Relaxed structures from a DFT study of these cases:
- MoO2Cl2 adsorbed on a full inhibitor layer of methanesulfonic acid (bound by MeSO3H → CH3SO3* + ½ H2; 5.9 per nm²) on bare Mo(110)
- the reaction MoO2Cl2 → MoO2Cl* + Cl* at a full inhibitor layer of methanesulfonic acid (bound by MeSO3H → CH3SO3* + ½ H2; 5.9 per nm²) on bare Mo(110)
- the reaction MoO2Cl2 → MoOCl2* + O* at a full inhibitor layer of methanesulfonic acid (bound by MeSO3H → CH3SO3* + ½ H2; 5.9 per nm²) on bare Mo(110)
- the reaction [CH3O3S]* + MoO2Cl2 → Cl* + [CH3O3S]MoO2Cl* at a full inhibitor layer of methanesulfonic acid (bound by MeSO3H → CH3SO3* + ½ H2; 5.9 per nm²) on bare Mo(110)
- MoO2Cl2 adsorbed on a full inhibitor layer of methanesulfonic acid (bound by MeSO3H → CH3SO3* + ½ H2; 5.9 per nm²), less one molecule per cell, on bare Mo(110)
- the reaction MoO2Cl2 → MoO2Cl* + Cl* at a full inhibitor layer of methanesulfonic acid (bound by MeSO3H → CH3SO3* + ½ H2; 5.9 per nm²), less one molecule per cell, on bare Mo(110)

They can include metastable forms and reference structures, such as a clean host or a free molecule. Learned potentials proposed many of the starting structures, and made any amorphous part.

A slab (C8Cl2H24Mo89O26S8, net moment 0.9 μB), relaxed in r2SCAN+rVV10 with the first 44 atoms held:
157
Lattice="12.9631 0 0 -6.1003 11.8623 0 0 0 27.5" pbc="T T F"
Mo 6.482 0 6
Mo 9.15 0.539 6
Mo 11.819 1.078 6
Mo 1.525 1.618 6
Mo 4.194 2.157 6
Mo 6.863 2.696 6
Mo 9.532 3.235 6
Mo -0.762 3.774 6
Mo 1.906 4.314 6
Mo 4.575 4.853 6
Mo 7.244 5.392 6
Mo -3.05 5.931 6
Mo -0.381 6.47 6
Mo 2.288 7.01 6
Mo 4.957 7.549 6
Mo 7.625 8.088 6
Mo -2.669 8.627 6
Mo 0 9.166 6
Mo 2.669 9.706 6
Mo 5.338 10.245 6
Mo -4.957 10.784 6
Mo -2.288 11.323 6
Mo 0 0 8.223
Mo 2.669 0.539 8.223
Mo 5.338 1.078 8.223
Mo 8.007 1.618 8.223
Mo 10.676 2.157 8.223
Mo 0.381 2.696 8.223
Mo 3.05 3.235 8.223
Mo 5.719 3.774 8.223
Mo 8.388 4.314 8.223
Mo -1.906 4.853 8.223
Mo 0.763 5.392 8.223
Mo 3.431 5.931 8.223
Mo 6.1 6.47 8.223
Mo 8.769 7.01 8.223
Mo -1.525 7.549 8.223
Mo 1.144 8.088 8.223
Mo 3.813 8.627 8.223
Mo 6.482 9.166 8.223
Mo -3.813 9.706 8.223
Mo -1.144 10.245 8.223
Mo 1.525 10.784 8.223
Mo 4.194 11.323 8.223
Mo 1.517 1.61 10.427
Mo 4.194 2.163 10.419
Mo 4.568 4.859 10.434
Mo 7.251 5.403 10.437
Mo -3.029 5.948 10.431
Mo 4.954 7.556 10.444
Mo -2.663 8.614 10.442
Mo -2.284 11.318 10.439
Mo 9.157 0.533 10.451
Mo 11.804 1.074 10.467
Mo 6.866 2.701 10.454
Mo 9.539 3.234 10.45
Mo -0.765 3.764 10.475
Mo 1.897 4.31 10.457
Mo -0.377 6.473 10.478
Mo 2.283 7.018 10.466
Mo 7.628 8.094 10.458
Mo -0.005 9.146 10.477
Mo 2.67 9.704 10.461
Mo 5.331 10.247 10.452
Mo -4.964 10.786 10.459
Mo 0.388 11.86 10.462
Mo 2.719 0.606 12.576
Mo 5.338 1.073 12.594
Mo 8 1.661 12.606
Mo 0.367 2.683 12.616
Mo 3.021 3.222 12.565
Mo 5.748 3.747 12.587
Mo 8.433 4.387 12.58
Mo -1.895 4.825 12.603
Mo 0.768 5.439 12.633
Mo 3.455 5.901 12.588
Mo 6.062 6.43 12.583
Mo 8.77 7.057 12.617
Mo 3.834 8.611 12.625
Mo 6.487 9.136 12.623
Mo -3.83 9.739 12.598
Mo -1.188 10.195 12.596
Mo 1.515 10.836 12.618
Mo -6.079 11.836 12.62
Mo 10.641 2.103 12.675
Mo 1.153 8.076 12.675
Mo 4.198 11.301 12.679
Mo -1.558 7.55 12.782
O 5.444 0.854 14.743
O 7.814 1.99 14.736
O -1.747 4.469 14.714
Cl 3.286 4.464 14.743
O 8.463 7.232 14.73
O -3.916 10.023 14.729
O 2.682 0.548 14.755
O 0.187 2.903 14.788
O 6.008 3.647 14.757
O 8.341 4.358 14.757
O 6.15 6.479 14.785
O 3.847 8.411 14.771
O 6.607 8.867 14.816
O -1.096 10.328 14.796
O 1.213 11.083 14.785
O -5.737 11.679 14.798
O 10.517 1.878 14.91
O 0.514 5.311 14.882
O -1.653 7.528 14.863
O 1.427 8.235 14.881
O 4.301 11.329 14.854
S 7.384 3.325 15.191
S -0.391 4.201 15.234
S 7.097 7.527 15.214
S -4.346 11.353 15.191
S -0.172 11.399 15.202
S 2.688 8.133 15.641
S 10.315 0.666 15.737
S -1.992 7.531 16.34
O 2.814 6.88 16.363
H 2.546 10.341 16.448
H -0.425 1.055 16.467
O 9.152 0.669 16.589
O -2.649 6.308 16.738
H 0.217 6.741 16.813
O -2.651 8.747 16.764
C 11.66 0.587 16.892
C 7.369 3.321 16.935
H 0.053 8.503 16.854
C 2.719 9.366 16.89
C -4.252 11.319 16.939
C -0.569 4.072 16.964
C 7.222 7.506 16.954
C -0.163 11.495 16.954
H -1.165 3.179 17.126
Mo 3.498 4.872 17.145
C -0.412 7.565 17.136
H 5.74 11.396 17.094
H 6.874 0.11 17.241
H 5.081 0.239 17.248
H 7.622 6.533 17.23
H 7.948 8.273 17.22
H -3.289 10.871 17.177
H 1.771 0.479 17.305
H 6.711 2.517 17.257
H 8.391 3.171 17.274
H 6.947 4.274 17.258
H -1.131 4.943 17.293
H 3.715 9.311 17.33
H -5.05 10.683 17.317
H 0.415 4.011 17.429
H 6.232 7.651 17.381
H -0.24 10.489 17.358
Cl 3.891 2.578 17.531
H 1.975 9.107 17.641
O 4.971 5.539 17.713
H 11.319 1.087 17.796
O 2.126 4.997 18.164
H -0.601 7.522 18.208

A slab (C8Cl2H24Mo89O26S8), relaxed in r2SCAN+rVV10 with the first 44 atoms held:
157
Lattice="12.9631 0 0 -6.1003 11.8623 0 0 0 27.5" pbc="T T F"
Mo 6.482 0 6
Mo 9.15 0.539 6
Mo 11.819 1.078 6
Mo 1.525 1.618 6
Mo 4.194 2.157 6
Mo 6.863 2.696 6
Mo 9.532 3.235 6
Mo -0.762 3.774 6
Mo 1.906 4.314 6
Mo 4.575 4.853 6
Mo 7.244 5.392 6
Mo -3.05 5.931 6
Mo -0.381 6.47 6
Mo 2.288 7.01 6
Mo 4.957 7.549 6
Mo 7.625 8.088 6
Mo -2.669 8.627 6
Mo 0 9.166 6
Mo 2.669 9.706 6
Mo 5.338 10.245 6
Mo -4.957 10.784 6
Mo -2.288 11.323 6
Mo 0 0 8.223
Mo 2.669 0.539 8.223
Mo 5.338 1.078 8.223
Mo 8.007 1.618 8.223
Mo 10.676 2.157 8.223
Mo 0.381 2.696 8.223
Mo 3.05 3.235 8.223
Mo 5.719 3.774 8.223
Mo 8.388 4.314 8.223
Mo -1.906 4.853 8.223
Mo 0.763 5.392 8.223
Mo 3.431 5.931 8.223
Mo 6.1 6.47 8.223
Mo 8.769 7.01 8.223
Mo -1.525 7.549 8.223
Mo 1.144 8.088 8.223
Mo 3.813 8.627 8.223
Mo 6.482 9.166 8.223
Mo -3.813 9.706 8.223
Mo -1.144 10.245 8.223
Mo 1.525 10.784 8.223
Mo 4.194 11.323 8.223
Mo 9.158 0.531 10.45
Mo 1.521 1.61 10.427
Mo 4.196 2.162 10.423
Mo 9.54 3.233 10.45
Mo 4.565 4.859 10.444
Mo 7.247 5.403 10.439
Mo -3.03 5.945 10.43
Mo 4.953 7.556 10.445
Mo -2.664 8.614 10.441
Mo -2.285 11.32 10.44
Mo 11.805 1.074 10.468
Mo 6.865 2.703 10.457
Mo -0.764 3.765 10.472
Mo 1.902 4.311 10.459
Mo -0.38 6.474 10.474
Mo 2.283 7.021 10.461
Mo 7.626 8.092 10.457
Mo -0.006 9.15 10.475
Mo 2.672 9.704 10.459
Mo 5.331 10.246 10.454
Mo -4.964 10.786 10.459
Mo 0.388 11.86 10.46
Mo 2.724 0.616 12.583
Mo 5.338 1.074 12.593
Mo 8.002 1.652 12.599
Mo 0.379 2.684 12.611
Mo 3.012 3.23 12.588
Mo 5.757 3.746 12.606
Mo 8.439 4.382 12.576
Mo -1.887 4.821 12.605
Mo 0.765 5.444 12.623
Mo 3.464 5.905 12.604
Mo 6.065 6.428 12.594
Mo 8.772 7.052 12.613
Mo 3.828 8.603 12.625
Mo 6.486 9.131 12.623
Mo -3.831 9.736 12.59
Mo -1.188 10.195 12.592
Mo 1.515 10.837 12.617
Mo -6.077 11.833 12.616
Mo 10.648 2.1 12.669
Mo 1.146 8.082 12.652
Mo 4.201 11.294 12.677
Mo -1.559 7.549 12.772
O 7.838 1.965 14.72
O -1.726 4.462 14.729
Cl 3.331 4.48 14.674
O 8.479 7.23 14.722
O -3.911 10.015 14.722
O 2.675 0.543 14.789
O 5.439 0.863 14.752
O 0.213 2.903 14.784
O 6.052 3.638 14.781
O 8.388 4.334 14.754
O 6.166 6.487 14.815
O 3.822 8.33 14.822
O 6.622 8.873 14.817
O -1.108 10.333 14.802
O 1.202 11.083 14.795
O -5.742 11.664 14.796
O 10.533 1.866 14.912
O 0.533 5.322 14.856
O -1.646 7.525 14.867
O 1.384 8.234 14.895
O 4.316 11.315 14.86
S 7.428 3.304 15.188
S -0.358 4.206 15.219
S 7.121 7.536 15.22
S -4.355 11.336 15.191
S -0.183 11.403 15.201
S 10.33 0.654 15.738
S 2.63 8.167 15.658
S -1.992 7.519 16.338
O 2.662 6.89 16.434
H 2.537 10.382 16.384
H -0.412 1.037 16.463
O 9.165 0.654 16.59
O -2.639 6.291 16.737
H 0.22 6.762 16.8
O -2.659 8.732 16.768
C 11.668 0.588 16.899
C 7.471 3.263 16.932
H 0.026 8.518 16.902
C 2.676 9.424 16.874
C -4.29 11.253 16.942
C -0.473 4.091 16.957
C 7.293 7.551 16.956
C -0.181 11.507 16.957
C -0.423 7.563 17.149
H 5.736 11.401 17.134
H 6.847 0.137 17.248
H 5.049 0.231 17.244
H 8.465 2.935 17.224
H -1.043 3.189 17.162
H 8.165 8.173 17.163
H -3.319 10.828 17.188
H 1.676 0.393 17.343
H 6.705 2.567 17.265
H 7.224 4.258 17.29
H -1.026 4.957 17.313
H 7.504 6.531 17.27
H -5.072 10.578 17.28
H 0.533 4.035 17.368
H 6.377 7.92 17.415
H 3.652 9.359 17.35
H -0.249 10.504 17.371
O 5.071 4.969 17.628
H 1.901 9.217 17.61
H 11.328 1.115 17.788
Mo 3.918 6.184 17.93
H -0.616 7.482 18.218
O 4.538 7.595 18.67
Cl 2.086 5.349 19.084

A slab (C8Cl2H24Mo89O26S8), relaxed in r2SCAN+rVV10 with the first 44 atoms held:
157
Lattice="12.9631 0 0 -6.1003 11.8623 0 0 0 27.5" pbc="T T F"
Mo 6.482 0 6
Mo 9.15 0.539 6
Mo 11.819 1.078 6
Mo 1.525 1.618 6
Mo 4.194 2.157 6
Mo 6.863 2.696 6
Mo 9.532 3.235 6
Mo -0.762 3.774 6
Mo 1.906 4.314 6
Mo 4.575 4.853 6
Mo 7.244 5.392 6
Mo -3.05 5.931 6
Mo -0.381 6.47 6
Mo 2.288 7.01 6
Mo 4.957 7.549 6
Mo 7.625 8.088 6
Mo -2.669 8.627 6
Mo 0 9.166 6
Mo 2.669 9.706 6
Mo 5.338 10.245 6
Mo -4.957 10.784 6
Mo -2.288 11.323 6
Mo 0 0 8.223
Mo 2.669 0.539 8.223
Mo 5.338 1.078 8.223
Mo 8.007 1.618 8.223
Mo 10.676 2.157 8.223
Mo 0.381 2.696 8.223
Mo 3.05 3.235 8.223
Mo 5.719 3.774 8.223
Mo 8.388 4.314 8.223
Mo -1.906 4.853 8.223
Mo 0.763 5.392 8.223
Mo 3.431 5.931 8.223
Mo 6.1 6.47 8.223
Mo 8.769 7.01 8.223
Mo -1.525 7.549 8.223
Mo 1.144 8.088 8.223
Mo 3.813 8.627 8.223
Mo 6.482 9.166 8.223
Mo -3.813 9.706 8.223
Mo -1.144 10.245 8.223
Mo 1.525 10.784 8.223
Mo 4.194 11.323 8.223
Mo 1.518 1.608 10.426
Mo 4.193 2.167 10.426
Mo 4.572 4.86 10.433
Mo 7.253 5.402 10.437
Mo -3.029 5.947 10.434
Mo 4.954 7.557 10.443
Mo -2.663 8.613 10.445
Mo -2.284 11.317 10.441
Mo 9.159 0.533 10.451
Mo 11.805 1.074 10.469
Mo 6.866 2.702 10.457
Mo 9.541 3.234 10.452
Mo -0.764 3.764 10.475
Mo 1.899 4.311 10.461
Mo -0.378 6.471 10.477
Mo 2.281 7.02 10.46
Mo 7.628 8.093 10.459
Mo -0.007 9.147 10.478
Mo 2.67 9.707 10.461
Mo 5.333 10.248 10.453
Mo -4.964 10.785 10.459
Mo 0.386 11.861 10.462
Mo 2.721 0.603 12.576
Mo 5.336 1.073 12.595
Mo 8.006 1.654 12.599
Mo 0.374 2.68 12.612
Mo 3.014 3.227 12.567
Mo 5.755 3.746 12.597
Mo 8.438 4.385 12.578
Mo -1.881 4.825 12.611
Mo 0.777 5.436 12.634
Mo 3.46 5.909 12.586
Mo 6.068 6.437 12.579
Mo 8.767 7.054 12.622
Mo 3.829 8.616 12.615
Mo 6.488 9.137 12.626
Mo -3.834 9.738 12.598
Mo -1.187 10.194 12.599
Mo 1.512 10.838 12.617
Mo -6.08 11.835 12.621
Mo 10.642 2.102 12.673
Mo 1.144 8.073 12.658
Mo 4.202 11.301 12.682
Mo -1.563 7.547 12.779
O 7.843 1.961 14.731
O -1.708 4.484 14.729
Cl 3.447 4.551 14.7
O 8.45 7.219 14.746
O -3.918 10.024 14.732
O 2.685 0.55 14.763
O 5.447 0.86 14.754
O 0.19 2.874 14.791
O 6.047 3.621 14.776
O 8.377 4.336 14.763
O 6.133 6.473 14.787
O 3.818 8.442 14.793
O 6.599 8.862 14.832
O -1.1 10.331 14.814
O 1.213 11.08 14.804
O -5.737 11.681 14.803
O 10.517 1.877 14.929
O 0.579 5.271 14.932
O -1.693 7.524 14.87
O 1.385 8.264 14.881
O 4.31 11.325 14.866
S 7.424 3.298 15.189
S -0.361 4.177 15.246
S 7.083 7.516 15.216
S -4.347 11.354 15.191
S -0.172 11.401 15.207
S 2.645 8.14 15.619
S 10.324 0.659 15.749
O 2.763 6.83 16.272
S -2.036 7.515 16.343
H -0.416 1.066 16.471
H 2.528 10.291 16.545
O 9.165 0.648 16.61
O -2.634 6.265 16.752
H 0.192 6.817 16.781
H -0.028 8.57 16.833
O -2.741 8.704 16.774
C 11.673 0.594 16.901
C 7.431 3.276 16.936
C 2.681 9.291 16.943
C -4.251 11.321 16.941
C -0.551 4.02 16.978
C 7.184 7.473 16.961
C -0.166 11.517 16.963
H -1.348 3.292 17.112
C -0.455 7.618 17.124
H 5.759 11.405 17.111
H 6.865 0.146 17.244
Mo 3.225 4.956 17.175
H 7.568 6.492 17.231
H -3.29 10.868 17.177
H 5.066 0.245 17.251
H 1.769 0.483 17.303
H 6.76 2.484 17.259
H 8.45 3.086 17.261
O 2.632 3.362 17.317
H 7.046 4.235 17.275
H 7.914 8.227 17.254
H -5.048 10.688 17.322
H 0.391 3.673 17.401
H -0.88 4.976 17.374
H 6.19 7.635 17.373
H 3.673 9.203 17.385
H -0.229 10.518 17.386
O 4.868 5.057 17.594
H 1.929 9 17.673
H 11.333 1.101 17.802
H -0.619 7.563 18.199
Cl 2.136 5.876 19.017

A slab (C8Cl2H24Mo89O26S8, net moment 1 μB), relaxed in r2SCAN+rVV10 with the first 44 atoms held:
157
Lattice="12.9631 0 0 -6.1003 11.8623 0 0 0 27.5" pbc="T T F"
Mo 6.482 0 6
Mo 9.15 0.539 6
Mo 11.819 1.078 6
Mo 1.525 1.618 6
Mo 4.194 2.157 6
Mo 6.863 2.696 6
Mo 9.532 3.235 6
Mo -0.762 3.774 6
Mo 1.906 4.314 6
Mo 4.575 4.853 6
Mo 7.244 5.392 6
Mo -3.05 5.931 6
Mo -0.381 6.47 6
Mo 2.288 7.01 6
Mo 4.957 7.549 6
Mo 7.625 8.088 6
Mo -2.669 8.627 6
Mo 0 9.166 6
Mo 2.669 9.706 6
Mo 5.338 10.245 6
Mo -4.957 10.784 6
Mo -2.288 11.323 6
Mo 0 0 8.223
Mo 2.669 0.539 8.223
Mo 5.338 1.078 8.223
Mo 8.007 1.618 8.223
Mo 10.676 2.157 8.223
Mo 0.381 2.696 8.223
Mo 3.05 3.235 8.223
Mo 5.719 3.774 8.223
Mo 8.388 4.314 8.223
Mo -1.906 4.853 8.223
Mo 0.763 5.392 8.223
Mo 3.431 5.931 8.223
Mo 6.1 6.47 8.223
Mo 8.769 7.01 8.223
Mo -1.525 7.549 8.223
Mo 1.144 8.088 8.223
Mo 3.813 8.627 8.223
Mo 6.482 9.166 8.223
Mo -3.813 9.706 8.223
Mo -1.144 10.245 8.223
Mo 1.525 10.784 8.223
Mo 4.194 11.323 8.223
Mo 9.158 0.531 10.449
Mo 1.521 1.609 10.426
Mo 4.196 2.163 10.423
Mo 9.54 3.233 10.449
Mo 4.566 4.859 10.445
Mo 7.248 5.402 10.438
Mo -3.03 5.945 10.429
Mo 4.952 7.557 10.447
Mo -2.664 8.615 10.44
Mo -2.284 11.32 10.441
Mo 11.806 1.074 10.467
Mo 6.864 2.703 10.457
Mo -0.763 3.764 10.472
Mo 1.902 4.311 10.46
Mo -0.379 6.473 10.473
Mo 2.283 7.021 10.461
Mo 7.626 8.092 10.457
Mo -0.006 9.149 10.475
Mo 2.672 9.704 10.461
Mo 5.331 10.246 10.454
Mo -4.964 10.785 10.459
Mo 0.389 11.86 10.46
Mo 2.723 0.617 12.583
Mo 5.338 1.075 12.592
Mo 8.002 1.652 12.6
Mo 0.378 2.684 12.609
Mo 3.011 3.228 12.589
Mo 5.759 3.746 12.607
Mo 8.436 4.383 12.575
Mo -1.887 4.821 12.604
Mo 0.766 5.444 12.626
Mo 3.463 5.904 12.606
Mo 6.063 6.429 12.593
Mo 8.772 7.053 12.611
Mo 3.829 8.601 12.624
Mo 6.487 9.133 12.625
Mo -3.832 9.738 12.592
Mo -1.19 10.195 12.592
Mo 1.516 10.838 12.617
Mo -6.079 11.833 12.617
Mo 10.646 2.1 12.669
Mo 1.143 8.079 12.652
Mo 4.201 11.296 12.679
Mo -1.559 7.55 12.77
O 7.845 1.966 14.719
O 8.384 4.339 14.749
O -1.728 4.463 14.726
Cl 3.333 4.478 14.676
O 8.479 7.228 14.717
O -3.913 10.016 14.723
O 2.674 0.544 14.786
O 5.44 0.865 14.753
O 0.211 2.903 14.782
O 6.052 3.631 14.785
O 6.166 6.482 14.818
O 3.815 8.317 14.821
O 6.621 8.868 14.82
O -1.11 10.336 14.801
O 1.201 11.083 14.795
O -5.743 11.666 14.798
O 10.533 1.869 14.917
O 0.531 5.321 14.858
O -1.647 7.528 14.866
O 1.377 8.238 14.89
O 4.312 11.318 14.861
S 7.431 3.304 15.188
S -0.36 4.206 15.218
S 7.122 7.531 15.221
S -4.356 11.338 15.191
S -0.184 11.404 15.201
S 10.327 0.657 15.74
S 2.62 8.158 15.656
S -1.994 7.522 16.336
O 2.642 6.883 16.43
H 2.546 10.375 16.381
H -0.416 1.04 16.468
O 9.162 0.657 16.592
O -2.64 6.293 16.735
H 0.215 6.763 16.806
O -2.662 8.735 16.765
C 11.666 0.585 16.901
C 7.482 3.272 16.931
H 0.025 8.52 16.899
C 2.674 9.416 16.872
C -4.286 11.262 16.941
C -0.483 4.087 16.955
C 7.303 7.541 16.955
C -0.184 11.504 16.958
C -0.427 7.568 17.149
H 5.737 11.397 17.127
H 5.071 0.264 17.245
H 8.515 3.093 17.22
H -1.064 3.19 17.154
H 8.165 8.178 17.16
H -3.312 10.845 17.186
H 6.862 0.095 17.254
H 1.675 0.403 17.338
H 6.832 2.47 17.269
H 7.093 4.222 17.288
H -1.028 4.957 17.312
H 7.542 6.523 17.259
H -5.062 10.584 17.287
H 0.521 4.02 17.371
H 6.384 7.889 17.422
H 3.648 9.342 17.352
H -0.296 10.503 17.367
H 1.895 9.217 17.605
O 5.006 4.878 17.683
H 11.325 1.105 17.794
Mo 3.905 6.153 17.93
H -0.621 7.491 18.218
O 4.559 7.565 18.641
Cl 2.022 5.405 19.073
